Relaxed structures from a DFT study of one impact of a neutral 15 eV Ar atom on Si(100)-(2×1), with one Br on each dimer atom; incident along the normal, aimed at a point 0.1 Å from the middle of the widest gap between the top atoms, on a line that passes 1.90 Å from Si 1.2 Å below the top and 0.15 Å from Si 2.5 Å below the top

They can include metastable forms, forms that only their symmetry keeps from distorting, and reference structures, such as a clean host or a free molecule. Many lattices were held, and may come from another functional. Learned potentials proposed many of the starting structures, and made any amorphous part.

A slab after an impact (1 Ar, 16 Br, 32 H and 144 Si atoms), relaxed in r2SCAN with the first 64 atoms held:
193
Lattice="10.8715 10.8715 0 -10.8715 10.8715 0 0 0 27.7" pbc="T T F"
H 0.806 0.806 2.004
H 1.912 1.912 2.004
H -1.914 3.522 2
H 3.524 3.524 2.004
H -0.804 4.632 2
H 4.63 4.63 2.004
H -4.63 6.241 2.004
H 0.804 6.24 2
H 6.242 6.242 2.004
H -3.524 7.348 2.004
H 1.914 7.349 2
H 7.348 7.348 2.004
H -7.35 8.958 2
H -1.912 8.959 2.004
H 3.522 8.958 2
H 8.959 8.959 2.004
H -6.24 10.067 2
H -0.806 10.066 2.004
H 4.632 10.067 2
H 10.066 10.066 2.004
H -4.632 11.676 2
H 0.806 11.677 2.004
H 6.24 11.676 2
H -3.522 12.785 2
H 1.912 12.784 2.004
H 7.349 12.785 2
H -1.914 14.394 2
H 3.524 14.395 2.004
H -0.804 15.503 2
H 4.63 15.502 2.004
H 0.804 17.111 2
H 1.914 18.221 2
Si 0 0 2.927
Si -2.718 2.718 2.927
Si 2.718 2.718 2.927
Si -5.436 5.436 2.927
Si 0 5.436 2.927
Si 5.436 5.436 2.927
Si -8.154 8.154 2.927
Si -2.718 8.154 2.927
Si 2.718 8.154 2.927
Si 8.154 8.154 2.927
Si -5.436 10.872 2.927
Si 0 10.872 2.927
Si 5.436 10.872 2.927
Si -2.718 13.589 2.927
Si 2.718 13.589 2.927
Si 0 16.307 2.927
Si -1.359 1.359 4.286
Si -4.077 4.077 4.286
Si 1.359 4.077 4.286
Si -6.795 6.795 4.286
Si -1.359 6.795 4.286
Si 4.077 6.795 4.286
Si -9.513 9.513 4.286
Si -4.077 9.513 4.286
Si 1.359 9.513 4.286
Si 6.795 9.513 4.286
Si -6.795 12.231 4.286
Si -1.359 12.231 4.286
Si 4.077 12.231 4.286
Si -4.077 14.948 4.286
Si 1.359 14.948 4.286
Si -1.359 17.666 4.286
Si 0 2.718 5.65
Si -2.718 5.436 5.621
Si 2.717 5.436 5.65
Si -5.435 8.154 5.649
Si 0 8.153 5.623
Si 5.436 8.153 5.65
Si -8.154 10.871 5.621
Si -2.718 10.871 5.649
Si 2.718 10.872 5.621
Si -5.436 13.59 5.622
Si 0 13.588 5.649
Si 5.435 13.59 5.622
Si -2.717 16.307 5.621
Si 2.718 16.307 5.648
Si 0 19.025 5.622
Si 8.153 10.873 5.651
Si -1.375 4.094 6.986
Si -4.06 6.778 6.987
Si 1.343 6.811 6.989
Si -6.812 9.528 6.987
Si -1.343 9.497 6.988
Si 4.061 9.529 6.986
Si -9.496 12.213 6.986
Si -4.093 12.246 6.986
Si 1.375 12.213 6.987
Si 6.778 12.247 6.989
Si -6.779 14.932 6.987
Si 4.093 14.933 6.987
Si -1.375 14.966 6.986
Si -4.059 17.65 6.987
Si 1.343 17.682 6.985
Si -1.342 20.368 6.987
Si -2.746 2.748 8.341
Si -5.406 5.407 8.34
Si -0.029 5.464 8.342
Si -2.689 8.125 8.341
Si -8.183 8.181 8.339
Si 2.691 8.184 8.341
Si -10.843 10.843 8.34
Si 0.03 10.842 8.341
Si -5.464 10.9 8.34
Si 5.407 10.899 8.341
Si -8.125 13.561 8.339
Si -2.746 13.617 8.339
Si 2.747 13.56 8.339
Si -5.407 16.279 8.339
Si -0.027 16.336 8.339
Si -2.689 18.997 8.34
Si -1.359 1.359 9.602
Si 1.359 4.076 9.601
Si -6.795 6.793 9.6
Si 4.078 6.795 9.6
Si -4.078 9.512 9.602
Si 6.796 9.512 9.602
Si -1.359 12.231 9.601
Si 1.36 14.948 9.601
Si -4.077 4.078 9.784
Si -1.359 6.796 9.782
Si -9.512 9.511 9.781
Si 1.359 9.511 9.783
Si -6.796 12.23 9.781
Si 4.077 12.232 9.783
Si -4.076 14.949 9.781
Si -1.357 17.666 9.781
Si 0.001 2.717 10.921
Si 2.72 5.435 10.917
Si -5.438 8.152 10.919
Si 5.438 8.152 10.921
Si -2.722 10.875 10.918
Si 8.155 10.87 10.921
Si 0.001 13.591 10.919
Si 2.719 16.306 10.92
Si -2.714 5.435 11.173
Si 0.002 8.152 11.173
Si -8.154 10.872 11.172
Si 2.719 10.87 11.172
Si -5.434 13.588 11.17
Si 5.437 13.589 11.174
Si -2.718 16.309 11.172
Si 0.001 19.025 11.172
Si 1.291 1.426 12.406
Si -1.287 4.008 12.408
Si 4.009 4.146 12.405
Si 1.432 6.728 12.403
Si -4.145 6.864 12.404
Si 6.729 6.864 12.408
Si -6.727 9.445 12.407
Si 4.149 9.444 12.406
Si -1.427 9.582 12.399
Si 9.446 9.58 12.407
Si -4.009 12.162 12.408
Si 6.865 12.162 12.406
Si 1.291 12.299 12.404
Si -1.292 14.881 12.406
Si 4.01 15.017 12.407
Si 1.428 17.597 12.404
Si -0.504 0.505 13.611
Si -2.21 2.211 13.609
Si 2.215 3.222 13.607
Si 0.511 4.932 13.611
Si -5.939 5.94 13.612
Si 4.931 5.942 13.609
Si -7.647 7.647 13.608
Si 3.225 7.651 13.611
Si -3.219 8.658 13.607
Si 7.651 8.659 13.612
Si -4.931 10.367 13.614
Si 5.945 10.366 13.612
Si -0.505 11.375 13.609
Si -2.214 13.086 13.612
Si 2.215 14.094 13.61
Si 0.506 15.801 13.608
Br -2.724 2.723 15.711
Br -5.432 5.433 15.716
Br 0.005 5.437 15.718
Br -2.703 8.146 15.709
Br -8.158 8.159 15.709
Br 2.712 8.159 15.714
Br -10.867 10.869 15.714
Br -5.434 10.874 15.718
Br 0.002 10.862 15.713
Br 5.436 10.874 15.715
Br -8.135 13.574 15.705
Br -2.726 13.595 15.713
Br 2.724 13.584 15.713
Br -5.433 16.303 15.711
Br -0.005 16.308 15.711
Br -2.712 19.019 15.715
Ar 0.039 8.2 18.466
